Relaxed structures from a DFT study of interstitial Si in GaAl7N8 (Cm)

They can include metastable forms and reference structures, such as a clean host or a free molecule. Learned potentials proposed many of the starting structures, and made any amorphous part.

A periodic cell (Al28Ga4N32Si, charge +4), relaxed in r2SCAN:
65
Lattice="-5.0094 -6.2314 -5.3961 5.0094 -6.2314 5.3961 -5.0098 -6.2314 5.3975" pbc="T T T"
Al -3.518 -6.274 -3.73
Al -5.093 -7.93 -2.635
N -4.229 -6.241 -1.892
N -4.357 -9.378 -1.805
Al -2.481 -9.378 -1.74
Al -2.469 -3.089 -1.742
Si -2.386 -6.23 -1.636
N -2.039 -12.47 0.016
Al -4.973 -12.449 0.041
Al 0.034 -9.36 0.04
Ga -4.948 -9.31 0.015
N -6.902 -9.247 -0.025
N -1.925 -6.234 -0.004
Al 0.037 -3.11 0.043
N -1.871 -9.367 0.051
Al -4.972 -6.242 0.053
N -1.88 -3.104 0.052
N -6.98 -12.457 0.16
Al -2.535 -10.901 0.936
Al -7.265 -10.72 0.884
N -4.342 -7.751 0.93
N 0.706 -10.957 0.99
N -4.449 -10.919 0.972
Al -2.466 -7.82 0.967
N 0.63 -7.836 0.963
Al -2.464 -4.653 0.97
N 0.627 -4.639 0.963
N 0.674 -1.53 0.987
N -1.924 -14.025 2.716
N -1.902 -10.91 2.717
Al -4.995 -7.797 2.699
Al 0.009 -7.778 2.742
Al 0.007 -4.696 2.741
Al -4.943 -14.011 2.789
N -6.937 -13.898 2.787
N -6.935 -11.031 2.788
Al -4.949 -10.919 2.773
Al -0.061 -10.789 2.762
N -1.888 -7.789 2.759
N -1.891 -4.684 2.761
N -4.425 -15.595 3.636
Al -2.526 -15.585 3.606
N -4.361 -12.463 3.614
Al -2.478 -12.463 3.629
Al -2.525 -9.353 3.603
N -4.425 -9.343 3.636
N 0.664 -9.329 3.585
N -4.39 -6.237 3.556
Al -2.509 -6.238 3.639
N 0.572 -6.236 3.645
Al 2.467 -6.233 3.585
Ga 4.844 -6.249 5.25
N -1.849 -12.467 5.401
N -1.887 -9.462 5.364
Ga 0.071 -9.42 5.397
Ga -4.935 -12.468 5.452
Al -2.484 -13.983 6.327
N 0.67 -10.963 6.329
Al -2.488 -10.947 6.326
Al -2.109 -7.963 6.273
Al 2.456 -7.803 6.33
N 0.51 -7.784 6.363
N -1.883 -14.031 8.114
N -1.887 -10.897 8.113
Al 0.009 -10.909 8.097

A periodic cell (Al28Ga4N32Si, charge +4), relaxed in r2SCAN:
65
Lattice="-5.0094 -6.2314 -5.3961 5.0094 -6.2314 5.3961 -5.0098 -6.2314 5.3975" pbc="T T T"
Al -3.435 -6.231 -3.196
Al -5.182 -7.89 -2.595
Al -7.525 -9.397 -1.781
N -4.356 -9.336 -1.804
N -4.637 -6.236 -1.842
Al -2.469 -9.341 -1.746
Al -2.472 -3.127 -1.746
Al -4.958 -12.465 0.008
N -1.932 -12.468 0.023
N -1.843 -9.355 0.041
N -6.898 -9.295 -0.01
Ga -4.947 -9.298 0.013
Al -4.979 -6.236 0.014
N -1.808 -6.233 0.005
N -1.843 -3.115 0.04
N -6.886 -12.467 0.054
Al 0.059 -9.387 0.071
Al 0.058 -3.083 0.071
Ga 0.188 -6.234 0.268
Al -7.33 -10.821 0.82
N -4.397 -10.922 0.915
Al -2.507 -10.905 0.888
Al -2.454 -7.801 0.933
N -4.341 -7.739 0.942
Al -2.456 -4.667 0.935
N 0.68 -7.883 0.997
N 0.68 -4.586 0.998
N 0.744 -10.989 1.078
N 0.745 -1.482 1.081
Al -4.837 -14.133 2.681
N -2.035 -14.045 2.718
N -2.034 -10.888 2.719
Al -4.834 -10.799 2.683
Al -4.98 -7.764 2.719
N -1.857 -7.789 2.727
N -1.857 -4.682 2.728
N -6.892 -13.869 2.758
N -6.893 -11.064 2.758
Al -0.171 -10.813 2.8
Al 0.042 -7.797 2.767
Al 0.04 -4.672 2.768
N -4.618 -12.466 3.627
Al -2.448 -12.467 3.649
N 0.65 -9.365 3.593
Al -2.516 -9.304 3.615
N -4.348 -6.235 3.594
Al -2.462 -6.235 3.603
N 0.631 -6.234 3.624
Al 2.531 -6.236 3.603
N -4.402 -15.63 3.662
Si -6.456 -12.466 3.74
N -4.402 -9.301 3.662
N -1.92 -12.466 5.438
N -1.889 -9.407 5.386
Ga 0.063 -9.403 5.411
Al -2.321 -7.881 6.218
N 0.667 -10.965 6.339
N 0.611 -7.777 6.31
Al 2.5 -7.799 6.285
Al -2.447 -14.025 6.354
Al -2.446 -10.908 6.356
N -1.859 -14.053 8.133
N -1.859 -10.881 8.135
Al 0.031 -10.936 8.116
Ga -0.018 -12.468 10.757

A periodic cell (Al56Ga8N64Si, charge -2), relaxed in r2SCAN:
129
Lattice="-10.0192 -6.2314 0.0014 10.0192 -6.2314 -0.0014 -0.0004 -6.2314 10.7936" pbc="T T T"
Ga -9.988 -6.231 0.006
Al -4.964 -6.232 0.014
N -1.942 -6.232 0.003
Ga 0.007 -6.232 0.005
N 3.083 -6.232 0.05
N 8.106 -6.232 0.02
Al 4.996 -6.232 0.316
Al -2.446 -10.875 0.911
N 0.692 -10.869 0.891
Al 2.566 -10.912 0.9
N 5.722 -7.898 0.884
Al -7.453 -7.782 0.901
Al -2.458 -7.795 0.925
N 0.601 -7.832 0.906
Al 2.479 -7.832 0.892
Al 7.574 -7.82 0.911
N -4.364 -7.733 0.941
N -4.364 -4.73 0.941
Al -2.458 -4.669 0.925
N 0.601 -4.631 0.906
Al 2.479 -4.631 0.892
N 5.721 -4.565 0.883
N 0.692 -1.594 0.891
N 4.543 -6.232 2.489
N -1.712 -10.831 2.636
Al -5.139 -10.678 2.582
N 2.958 -8.037 2.65
Al 4.881 -8.017 2.581
N 8.307 -7.865 2.635
N 2.957 -4.427 2.65
N 3.129 -10.961 2.709
Al 0.117 -10.865 2.678
Al -9.901 -7.83 2.679
N -1.847 -7.799 2.714
Al 0.081 -7.791 2.723
N -6.891 -7.734 2.71
Al -4.984 -7.733 2.716
Al -4.984 -4.731 2.716
N -1.847 -4.665 2.714
Al 0.081 -4.672 2.723
Al 2.794 -6.232 3.442
Al -2.018 -12.463 3.546
N 0.604 -12.463 3.61
Al 2.521 -12.463 3.617
N 5.615 -9.454 3.603
Al -2.498 -9.383 3.581
N 0.636 -9.367 3.621
Al 7.522 -9.313 3.58
N -4.405 -9.241 3.604
N -4.334 -6.232 3.593
Al -2.432 -6.232 3.603
N 0.686 -6.232 3.576
N 0.635 -3.096 3.621
Al 2.5 -9.44 3.652
Al -7.519 -9.255 3.653
Si 5.817 -6.232 3.728
Ga -0.013 -15.561 5.423
N 3.078 -12.463 5.416
Al -4.964 -9.366 5.413
N -1.961 -9.36 5.404
Ga -0.013 -9.364 5.423
N 3.14 -9.36 5.429
N -6.879 -9.335 5.43
Al 5.055 -9.329 5.412
N 8.059 -9.336 5.403
Ga -4.972 -6.232 5.422
N -1.858 -6.232 5.407
Al 0.077 -6.231 5.364
N 2.982 -6.232 5.411
N -1.766 -12.464 5.457
Al 0.1 -12.463 5.46
Ga -5.109 -12.464 5.677
Al -2.495 -13.998 6.303
Al 2.563 -14.027 6.342
Al -7.523 -10.895 6.297
Al -2.495 -10.929 6.303
Al 2.563 -10.9 6.342
Al 7.538 -10.912 6.31
Al -2.482 -7.783 6.311
N 0.608 -7.769 6.33
Al 2.496 -7.8 6.296
N 0.608 -4.693 6.33
N 0.676 -14 6.352
N 0.676 -10.926 6.352
N 5.644 -10.881 6.358
N -4.376 -7.814 6.359
N -4.368 -10.82 6.455
N 5.652 -7.875 6.454
N -1.861 -14.011 8.104
Al 0.032 -14.015 8.113
N 3.146 -14.022 8.13
Al -10.011 -10.913 8.104
N -6.9 -10.906 8.1
N -1.861 -10.915 8.103
Al 0.031 -10.912 8.113
N 3.146 -10.905 8.13
N 8.131 -10.916 8.113
N -1.889 -7.779 8.115
Al 0.008 -7.782 8.102
N 3.119 -7.789 8.098
Al -4.999 -14.039 8.16
Al 5.051 -14.004 8.158
Al -4.999 -10.887 8.16
Al 5.05 -10.923 8.158
Al -2.463 -15.57 8.994
N 0.615 -15.584 8.988
Al 2.515 -15.586 8.985
Al -7.482 -12.463 8.995
N -4.395 -12.463 9.021
Al -2.487 -12.463 8.996
N 0.66 -12.463 8.969
Al 2.566 -12.463 9.036
Al 7.489 -12.463 9.035
N -4.351 -9.351 8.972
Al -2.464 -9.357 8.995
N 0.615 -9.342 8.987
Al 2.515 -9.34 8.984
N 5.669 -9.344 8.97
N 0.644 -6.232 8.958
N 5.597 -12.463 9.106
N -1.856 -15.561 10.778
Al 0.027 -15.582 10.785
N 3.086 -15.6 10.763
Ga -4.975 -15.537 10.771
N -6.866 -12.463 10.787
Ga -4.975 -9.388 10.772
N -1.857 -9.365 10.778
Al 0.027 -9.344 10.785
N 3.086 -9.326 10.762

A periodic cell (Al28Ga4N32Si, charge -1, atomic moments summing to 0.5 μB), relaxed in r2SCAN:
65
Lattice="-5.0094 -6.2314 -5.3961 5.0094 -6.2314 5.3961 -5.0098 -6.2314 5.3975" pbc="T T T"
N -3.589 -7.178 -3.517
Al -5.018 -7.738 -2.458
Al -2.651 -6.367 -1.965
Al -2.547 -3.173 -1.867
Al -7.484 -9.404 -1.791
N -4.388 -9.378 -1.792
Al -2.467 -9.353 -1.79
N -4.581 -6.118 -1.597
N -2.023 -6.275 -0.063
Ga -0.075 -6.326 -0.06
Al -0.161 -3.462 -0.14
N -2.018 -3.218 -0.069
N -6.987 -9.391 0.019
Ga -5.052 -9.379 0.036
N -1.926 -9.36 0.021
Al -0.021 -9.321 -0.019
Si 0.527 -1.523 0.593
Al -7.575 -11.009 0.893
N -4.42 -10.952 0.914
Al -2.559 -10.878 0.924
N 0.554 -10.813 0.897
N -4.439 -7.784 0.935
Al -2.553 -7.806 0.888
N 0.58 -7.839 0.903
N 0.581 -4.783 0.895
Al -2.569 -4.739 0.88
Al -5.059 -10.988 2.647
Al -4.779 -14.05 2.741
N -1.921 -14.033 2.733
N -6.953 -10.973 2.675
N -1.932 -10.888 2.701
Al -0.043 -10.916 2.694
Al -5.041 -7.809 2.712
N -1.952 -7.809 2.688
Al -0.054 -7.799 2.662
N -1.891 -4.69 2.658
Al -0.011 -4.673 2.668
N -6.572 -14.127 2.878
N -4.398 -6.161 3.368
N -4.475 -9.434 3.514
N 0.587 -9.337 3.497
N 0.564 -6.25 3.52
Al 2.432 -6.24 3.519
N -4.333 -15.635 3.624
N -4.324 -12.447 3.565
Al -2.452 -12.44 3.63
Al -2.564 -9.344 3.618
Al -2.504 -6.243 3.586
Ga 0.048 -9.364 5.337
N -1.792 -6.227 5.341
Al 0.098 -6.224 5.335
N 2.882 -6.161 5.322
N -1.921 -9.358 5.41
N -1.952 -12.48 5.455
Al -0.068 -12.442 5.525
Al -2.542 -14.053 6.298
Al -2.545 -10.909 6.298
N 0.581 -10.895 6.32
N 0.653 -7.77 6.289
Al 2.62 -7.81 6.258
Al -2.044 -7.761 6.443
Al -0.024 -10.837 8.044
N -1.931 -14.047 8.094
N -1.927 -10.908 8.081
Ga -0.194 -12.174 10.534

A periodic cell (Al28Ga4N32Si, charge -1, atomic moments summing to 0.5 μB), relaxed in r2SCAN:
65
Lattice="-5.0094 -6.2314 -5.3961 5.0094 -6.2314 5.3961 -5.0098 -6.2314 5.3975" pbc="T T T"
Al -4.953 -7.759 -2.701
Al -7.499 -9.35 -1.809
N -4.358 -9.321 -1.814
Al -2.477 -9.347 -1.783
N -4.41 -6.203 -1.769
Al -2.5 -6.22 -1.76
N -6.894 -9.281 -0.063
N -6.843 -12.419 0.043
Al -4.788 -12.449 0.013
N -1.897 -9.379 0.027
Al 0.031 -9.357 0.034
Ga -4.982 -9.258 0.01
N -1.96 -6.248 0.034
Ga -0.013 -6.161 0.007
N -2.005 -3.174 0.035
Al -0.047 -2.897 -0.008
Ga -9.18 -12.266 0.185
Al -2.595 -10.869 0.935
Al -2.511 -7.798 0.935
N 0.589 -7.772 0.866
Al -2.532 -4.71 0.931
N 0.592 -4.544 0.871
Al -7.232 -10.775 0.992
N -4.504 -10.834 0.99
N -4.399 -7.719 0.985
N 0.928 -10.613 1.095
N 0.907 -1.622 1.053
Al 0.012 -7.815 2.65
Al 0.001 -4.584 2.643
N -1.881 -14.017 2.68
N -1.87 -10.895 2.673
Al 0.045 -10.87 2.716
N -1.847 -7.83 2.685
N -1.855 -4.613 2.676
N -6.853 -14.006 2.814
Al -5 -14.023 2.803
N -6.838 -10.903 2.812
Al -4.976 -10.865 2.787
Al -5.059 -7.714 2.834
Al 2.325 -6.227 3.384
N -4.109 -6.187 3.494
N 0.448 -6.198 3.476
N -4.395 -15.597 3.637
N -4.342 -12.446 3.574
Al -2.457 -12.448 3.577
N -4.387 -9.311 3.619
Al -2.504 -9.327 3.592
N 0.62 -9.318 3.596
Al 2.5 -9.338 3.607
Al -2.271 -6.218 3.558
Si 3.918 -6.672 4.978
Al -0.006 -12.459 5.435
N -1.91 -12.432 5.378
N -1.911 -9.358 5.362
Ga -0.004 -9.406 5.404
N 2.262 -6.254 5.401
Al -2.541 -14.01 6.209
Al -2.533 -10.861 6.253
N 0.594 -10.956 6.356
Al 2.333 -7.912 6.37
Al -2.267 -7.821 6.372
N 0.455 -7.841 6.407
N -2.014 -14.063 7.969
N -1.924 -10.885 8.053
Al 0.019 -10.94 8.154

A periodic cell (Al28Ga4N32Si, charge +4), relaxed in r2SCAN:
65
Lattice="-5.0094 -6.2314 -5.3961 5.0094 -6.2314 5.3961 -5.0098 -6.2314 5.3975" pbc="T T T"
Al -4.965 -7.83 -2.687
N -4.326 -9.518 -1.828
Al -2.328 -9.272 -1.836
N -4.365 -6.283 -1.814
Al -2.466 -6.234 -1.838
Al -2.448 -3.11 -1.822
N -1.871 -9.385 -0.023
N -6.948 -9.349 0.011
Ga -5.036 -9.325 0.009
Al -4.99 -6.26 -0.023
N -1.91 -6.266 -0.044
N -1.869 -3.105 -0.044
Ga -9.811 -12.484 0.109
N -7.04 -12.497 0.068
Al -5.185 -12.599 0.158
N -4.276 -11.013 0.746
Al -2.49 -4.685 0.735
Al -7.518 -10.886 0.93
N 0.614 -10.864 0.946
N -4.333 -7.788 0.865
Al -2.454 -7.806 0.869
N 0.646 -7.824 0.927
N 0.569 -4.665 0.872
N 0.607 -1.662 0.923
Al -2.329 -10.883 1.004
Al -0.232 -4.61 2.51
Al -4.836 -7.933 2.617
N -6.853 -14.012 2.663
Al -4.956 -14.043 2.693
N -1.845 -14.029 2.658
Al -4.945 -10.958 2.662
N -6.843 -10.901 2.672
N -1.823 -10.939 2.744
Al 0.066 -10.926 2.748
N -1.904 -7.861 2.679
Al 0.023 -7.839 2.678
N -2.149 -4.657 2.657
N -4.328 -12.493 3.513
N -4.387 -15.571 3.62
Al -2.496 -15.482 3.628
Al -2.441 -12.489 3.607
N -4.344 -9.425 3.553
Al -2.461 -9.401 3.625
N 0.672 -9.344 3.56
N -4.722 -6.266 3.55
Al -1.986 -6.28 3.613
N 0.111 -6.161 3.635
Al 1.484 -5.074 4.248
N 2.993 -6.194 5.207
Ga -4.982 -12.501 5.339
Al -4.992 -9.381 5.326
Al -4.968 -15.578 5.408
N -1.881 -12.481 5.415
N -1.951 -9.41 5.439
Ga -0.005 -9.388 5.387
Al 2.519 -7.812 6.248
Al -2.485 -14.003 6.308
Al -2.544 -10.972 6.326
N 0.647 -10.973 6.252
Al -2.524 -7.869 6.315
N 0.634 -7.814 6.316
N -1.781 -14.005 8.09
Al 0.673 -10.905 8.068
N -2.151 -11.063 8.243
Si -1.491 -12.514 8.905

A periodic cell (Al28Ga4N32Si, charge +4), relaxed in HSE06:
65
Lattice="-5.0094 -6.2314 -5.3961 5.0094 -6.2314 5.3961 -5.0098 -6.2314 5.3975" pbc="T T T"
Al -4.339 -7.788 -2.726
Si -6.501 -9.4 -1.887
N -4.726 -9.379 -1.846
Al -1.985 -9.395 -1.784
N -4.386 -6.223 -1.777
Al -2.494 -6.135 -1.768
Al -2.441 -3.141 -1.79
N -7.026 -9.311 -0.191
Al -4.966 -6.231 0.011
N -1.934 -6.234 0.01
Ga -0.025 -6.21 0.006
N -1.882 -3.133 0.019
Ga -4.804 -9.369 0.104
N -2.029 -9.383 0.067
Al -0.175 -9.483 0.159
N -4.403 -11.006 0.922
Al -2.524 -10.986 0.919
Al -7.501 -10.928 0.853
N 0.633 -10.931 0.918
N -4.397 -7.753 0.944
Al -2.509 -7.771 0.928
Al -2.484 -4.656 0.91
N 0.675 -4.674 0.863
N 0.647 -1.623 0.854
Al -5.239 -13.956 2.511
Al 0.175 -4.816 2.616
N -7.157 -14.005 2.657
N -6.855 -10.913 2.659
Al -4.965 -10.945 2.709
N -1.844 -10.898 2.662
Al 0.055 -10.926 2.693
Al -4.942 -7.81 2.748
N -1.834 -7.786 2.671
Al 0.065 -7.841 2.664
N -1.781 -4.657 2.693
N -2.154 -14.183 2.85
N 0.679 -9.376 3.516
N -4.895 -15.508 3.635
N -4.327 -12.632 3.572
Al -2.325 -12.389 3.561
N -4.366 -9.398 3.583
Al -2.466 -9.351 3.559
N 0.666 -6.307 3.553
Al 2.551 -6.285 3.626
N -4.339 -6.228 3.563
Al -2.448 -6.226 3.575
Al -3.528 -14.421 4.25
Ga 0.027 -9.385 5.339
Al 0.018 -6.264 5.326
N -1.871 -12.501 5.373
Al -4.99 -9.375 5.375
N -1.908 -9.381 5.352
Ga -5.014 -6.273 5.388
N 3.061 -6.295 5.44
N -1.87 -6.222 5.352
N -4.277 -14.126 6.142
Al -2.49 -7.802 6.132
Al -2.455 -10.921 6.265
N 0.645 -10.938 6.323
Al 2.465 -7.856 6.326
N 0.567 -7.782 6.268
Al -2.328 -13.998 6.4
N -1.824 -14.054 8.139
N -1.905 -10.976 8.076
Al 0.024 -10.955 8.075

A periodic cell (Al28Ga4N32Si, charge +3, net moment 1 μB), relaxed in HSE06:
65
Lattice="-5.0094 -6.2314 -5.3961 5.0094 -6.2314 5.3961 -5.0098 -6.2314 5.3975" pbc="T T T"
Al -4.973 -7.79 -2.713
Al -2.407 -6.261 -1.981
N -4.389 -9.373 -1.856
Al -2.468 -9.401 -1.853
N -4.307 -6.25 -1.88
Al -2.52 -3.154 -1.813
N -1.86 -9.435 -0.071
Al -4.104 -6.289 -0.079
N -6.877 -12.476 0.04
Al -4.994 -12.495 0.046
Ga -4.962 -9.365 0.009
N -6.909 -9.316 0.035
N -2.094 -6.275 -0.047
N -1.936 -3.062 -0.035
N -4.367 -10.96 0.909
Al -7.485 -10.906 0.891
Al -2.483 -10.947 0.889
N 0.645 -10.894 0.912
Al -2.385 -7.949 0.926
N 0.545 -7.871 0.915
N -4.264 -7.829 0.907
Al -1.877 -4.644 0.858
N 0.181 -4.641 0.89
N 0.614 -1.587 0.905
Al -5.004 -7.763 2.648
N -6.861 -14.093 2.664
Al -4.971 -14.064 2.674
N -1.855 -13.968 2.708
N -6.868 -10.899 2.675
Al -4.984 -10.899 2.673
N -1.885 -10.917 2.692
Al 0.016 -10.931 2.685
Al 0.012 -7.855 2.72
N -1.852 -7.85 2.696
N -2.054 -4.671 2.734
Al -0.048 -4.697 2.808
N -4.387 -12.478 3.545
N -4.3 -15.542 3.617
Al -2.466 -12.43 3.611
Al -2.528 -9.373 3.553
N 0.607 -9.401 3.586
N -4.425 -9.335 3.553
N -4.282 -6.278 3.59
N 0.516 -6.269 3.612
Al 2.403 -6.291 3.621
Al -2.406 -15.438 3.669
Al -2.395 -6.376 3.67
Ga -5.031 -12.599 5.315
Al -5.08 -9.196 5.283
Al -4.985 -15.653 5.367
N -2.056 -9.353 5.368
Ga -0.078 -9.366 5.383
N 3.06 -6.251 5.36
N -2.139 -12.346 5.537
Al -2.977 -10.736 6.189
Al -2.585 -14.069 6.329
N 0.393 -11.027 6.345
Al -2.51 -7.787 6.29
N 0.614 -7.821 6.304
Al 2.496 -7.78 6.306
Si -1.054 -11.905 6.852
N -2.132 -11.001 7.898
N -1.95 -14.036 8.099
Al 0.921 -10.889 8.146
Ga 0.002 -12.45 10.779

A periodic cell (Al28Ga4N32Si, charge +2), relaxed in HSE06:
65
Lattice="-5.0094 -6.2314 -5.3961 5.0094 -6.2314 5.3961 -5.0098 -6.2314 5.3975" pbc="T T T"
Ga -4.995 -6.233 -5.367
Al -5.004 -7.772 -2.709
Al -2.542 -6.233 -1.867
N -4.372 -9.31 -1.821
Al -2.453 -9.313 -1.789
N -4.4 -6.233 -1.844
Al -2.453 -3.153 -1.789
N -6.902 -12.464 0.004
N -6.956 -9.321 0.015
Ga -5 -9.336 0.012
N -1.889 -9.322 0.018
Al 0.001 -9.332 0.012
Al -4.911 -6.233 -0.036
N -2.057 -6.233 -0.023
N -1.889 -3.143 0.019
Al 0.001 -3.133 0.011
Al -7.5 -10.895 0.903
N -4.382 -10.941 0.873
Al -2.485 -10.902 0.88
N 0.625 -10.846 0.916
N -4.405 -7.765 0.937
Al -2.534 -7.81 0.913
Al -2.534 -4.655 0.913
N 0.625 -1.619 0.916
N 0.519 -7.697 1.005
N 0.518 -4.768 1.005
Si 1.134 -6.231 1.801
N -6.891 -14.004 2.689
Al -5.001 -14.019 2.651
N -1.887 -14.027 2.67
N -6.891 -10.925 2.689
Al -5.001 -10.91 2.651
N -1.887 -10.901 2.67
Al 0.005 -10.925 2.687
Al -4.908 -7.834 2.749
N -2.012 -7.828 2.738
N -2.013 -4.637 2.738
Al -0.202 -7.972 2.808
Al -0.202 -4.494 2.808
N -4.359 -12.464 3.504
N 0.476 -6.233 3.456
Al 2.772 -6.233 3.535
N -4.404 -15.504 3.638
Al -2.541 -15.504 3.629
Al -2.444 -12.464 3.555
N -4.403 -9.424 3.637
Al -2.54 -9.424 3.629
N 0.638 -9.387 3.575
N -4.396 -6.233 3.591
Al -2.524 -6.233 3.633
Ga -5.217 -12.464 5.15
N -1.772 -12.464 5.293
N -1.946 -9.376 5.411
Ga 0.009 -9.36 5.407
Al 0.002 -6.233 5.39
N 3.066 -6.233 5.375
Al -2.247 -13.963 6.342
Al -2.245 -10.965 6.342
N 0.604 -10.932 6.333
Al -2.491 -7.802 6.299
N 0.627 -7.756 6.269
Al 2.524 -7.795 6.277
Al 0.102 -10.863 8.145
N -1.764 -14.113 8.16
N -1.763 -10.815 8.16

A periodic cell (Al28Ga4N32Si, charge +1, net moment 1 μB), relaxed in HSE06:
65
Lattice="-5.0094 -6.2314 -5.3961 5.0094 -6.2314 5.3961 -5.0098 -6.2314 5.3975" pbc="T T T"
Al -4.971 -7.792 -2.705
N -4.34 -9.291 -1.788
Al -2.467 -9.307 -1.782
N -4.465 -6.213 -1.783
Al -2.547 -6.182 -1.798
Al -4.993 -12.462 0.005
N -1.958 -12.43 0.013
Al 0.022 -9.477 0.027
N -6.862 -9.417 -0.035
Ga -4.953 -9.359 0.014
N -1.883 -9.287 0.023
N -1.955 -3.079 0.011
Al -0.049 -3.033 -0.001
Ga -0.014 -0.021 -0.001
N -2.198 -6.046 0.077
Si -0.612 -5.819 0.758
N 0.64 -10.969 0.919
Al -7.49 -10.927 0.901
N -4.372 -10.93 0.925
Al -2.493 -10.868 0.903
Al -2.562 -7.765 0.94
N -4.457 -7.735 0.942
N 0.617 -1.565 0.918
N 0.914 -8.227 1.023
Al -2.753 -4.486 0.961
N 0.501 -4.462 1.032
Al -5.022 -14.053 2.598
Al 0.009 -7.746 2.633
N -1.841 -14.06 2.666
N -6.912 -13.97 2.718
N -6.899 -10.897 2.713
Al -4.988 -10.92 2.702
Al 0.041 -10.866 2.683
N -1.843 -10.837 2.673
N -1.928 -7.789 2.707
N -1.936 -4.643 2.685
Al -4.971 -7.782 2.754
Al -0.005 -4.6 2.843
N -4.188 -12.533 3.266
Al -2.322 -12.441 3.429
N -4.423 -15.562 3.604
Al -2.497 -15.558 3.607
N -4.422 -9.367 3.617
Al -2.524 -9.342 3.599
N 0.609 -9.321 3.557
Al 2.498 -9.332 3.607
N -4.384 -6.208 3.567
Al -2.491 -6.218 3.602
N 0.605 -6.208 3.613
Al 2.492 -6.22 3.616
Ga -4.15 -13.127 5.044
Ga -0.092 -9.319 5.334
N -2.054 -12.5 5.385
Al -0.04 -12.446 5.406
N -2.021 -9.345 5.404
N -1.883 -6.238 5.392
Al -2.57 -10.875 6.332
N 0.43 -10.889 6.334
Al -2.516 -7.763 6.298
N 0.595 -7.793 6.254
Al 2.485 -7.756 6.291
Al -2.285 -14.181 6.406
N -1.947 -10.89 8.118
Al -0.061 -10.902 8.129
N -1.833 -14.004 8.183

A periodic cell (Al28Ga4N32Si), relaxed in HSE06:
65
Lattice="-5.0094 -6.2314 -5.3961 5.0094 -6.2314 5.3961 -5.0098 -6.2314 5.3975" pbc="T T T"
Al -5.091 -7.827 -2.797
Al -2.751 -6.26 -2.036
N -4.596 -6.252 -1.902
N -4.407 -9.278 -1.814
Al -2.516 -9.34 -1.841
Al -2.516 -3.143 -1.829
N -2.25 -6.228 -0.241
N -6.936 -9.409 -0.094
Ga -5.008 -9.333 -0.033
N -1.903 -9.309 -0.037
N -2.003 -3.079 -0.015
Al -7.574 -10.933 0.797
N -4.408 -10.912 0.839
Al -2.521 -10.882 0.85
N 0.558 -10.918 0.85
Al -2.542 -7.772 0.819
Al -2.592 -4.642 0.829
N 0.54 -1.644 0.827
N -4.456 -7.732 0.892
N 0.847 -8.118 1.136
N 0.913 -4.391 1.202
N -6.988 -14.037 2.598
Al -5.08 -14.046 2.604
N -7.003 -10.917 2.577
Al -0.074 -10.908 2.623
Al -5.057 -10.818 2.601
N -1.882 -7.777 2.602
N -1.906 -4.665 2.61
N -1.967 -14.02 2.656
N -1.958 -10.903 2.651
Al -4.968 -7.755 2.7
Al -0.003 -7.883 2.766
Al 0.001 -4.6 2.767
N -4.498 -12.465 3.332
Al -2.537 -15.57 3.528
Al -2.58 -12.464 3.534
N -4.374 -9.3 3.504
Al -2.519 -9.334 3.518
N -4.346 -6.218 3.539
Al -2.468 -6.232 3.528
N -4.428 -15.544 3.572
N 0.6 -9.431 3.57
N 0.583 -6.246 3.552
Al 2.51 -6.237 3.572
Si -5.633 -11.903 4.681
Al -0.038 -12.465 5.336
Al -5.062 -9.54 5.301
N -1.915 -9.32 5.297
N -1.926 -6.253 5.33
Al -5.001 -15.575 5.379
N -2.036 -12.484 5.406
Ga 0.005 -9.343 5.364
Al -0.024 -6.228 5.371
N 3.02 -6.218 5.366
Ga -4.238 -12.521 6.153
Al -2.582 -7.821 6.198
Al -2.328 -14.18 6.347
N 0.522 -10.949 6.307
N 0.575 -7.759 6.255
Al 2.46 -7.769 6.259
Al -2.31 -10.786 6.358
N -1.837 -14.032 8.136
Al 0.034 -10.905 8.125
N -1.821 -10.909 8.16
Ga -0.043 -12.51 10.742

A periodic cell (Al28Ga4N32Si, charge -1, net moment 1 μB), relaxed in HSE06:
65
Lattice="-5.0094 -6.2314 -5.3961 5.0094 -6.2314 5.3961 -5.0098 -6.2314 5.3975" pbc="T T T"
Al -5.02 -7.756 -2.668
N -4.371 -9.318 -1.839
Al -2.475 -9.295 -1.846
N -4.413 -6.174 -1.805
Al -2.283 -3.069 -1.838
Al -2.517 -6.127 -1.719
N -6.902 -12.271 0.023
N -6.939 -9.282 -0.003
Ga -4.993 -9.319 -0.004
N -1.903 -9.327 -0.037
N -1.922 -6.205 0.022
N -1.8 -3.093 0.007
Al -2.481 -10.91 0.814
N -4.369 -10.929 0.87
Al -7.517 -10.781 0.9
N 0.625 -10.847 0.873
Al -2.489 -7.759 0.858
N 0.609 -7.831 0.909
N -4.365 -7.725 0.864
N 0.586 -1.518 0.949
Al -2.316 -4.656 0.968
Al -7.603 -13.606 1.145
N 0.441 -4.77 1.069
Al -5.029 -10.918 2.627
N -1.842 -10.898 2.556
Al -5.037 -7.684 2.608
Al -4.977 -13.977 2.686
N -1.882 -13.969 2.748
N -6.896 -10.909 2.67
Al 0.046 -10.853 2.66
N -1.908 -7.784 2.663
Al 0.019 -7.816 2.717
Al -0.037 -4.678 2.811
N -1.901 -4.633 2.797
N -6.885 -13.874 2.856
Al -2.704 -9.396 3.277
N -4.612 -9.278 3.367
N 0.85 -9.342 3.43
N -4.377 -6.194 3.535
N -4.422 -15.543 3.58
Al -2.516 -15.524 3.608
N -4.359 -12.413 3.557
Al -2.466 -12.345 3.627
N 0.583 -6.257 3.632
Al -2.489 -6.221 3.625
Al 2.483 -6.22 3.597
N -2.908 -10.028 4.95
Al -4.727 -9.407 5.348
Ga 0.496 -9.397 5.328
N 3.092 -6.221 5.349
Al -5.016 -15.562 5.372
Ga -5.023 -12.494 5.378
N -1.858 -12.516 5.421
Al 0.037 -12.414 5.398
Al 0.011 -6.256 5.416
Si -1.638 -9.056 5.518
Al -2.51 -14.014 6.294
Al 2.637 -7.755 6.325
Al -2.682 -11.13 6.373
N 0.821 -11 6.352
N 0.763 -7.703 6.351
Al 0.025 -10.862 8.042
N -1.897 -13.927 8.054
N -1.909 -10.902 8.094
Ga 0.003 -12.432 10.749
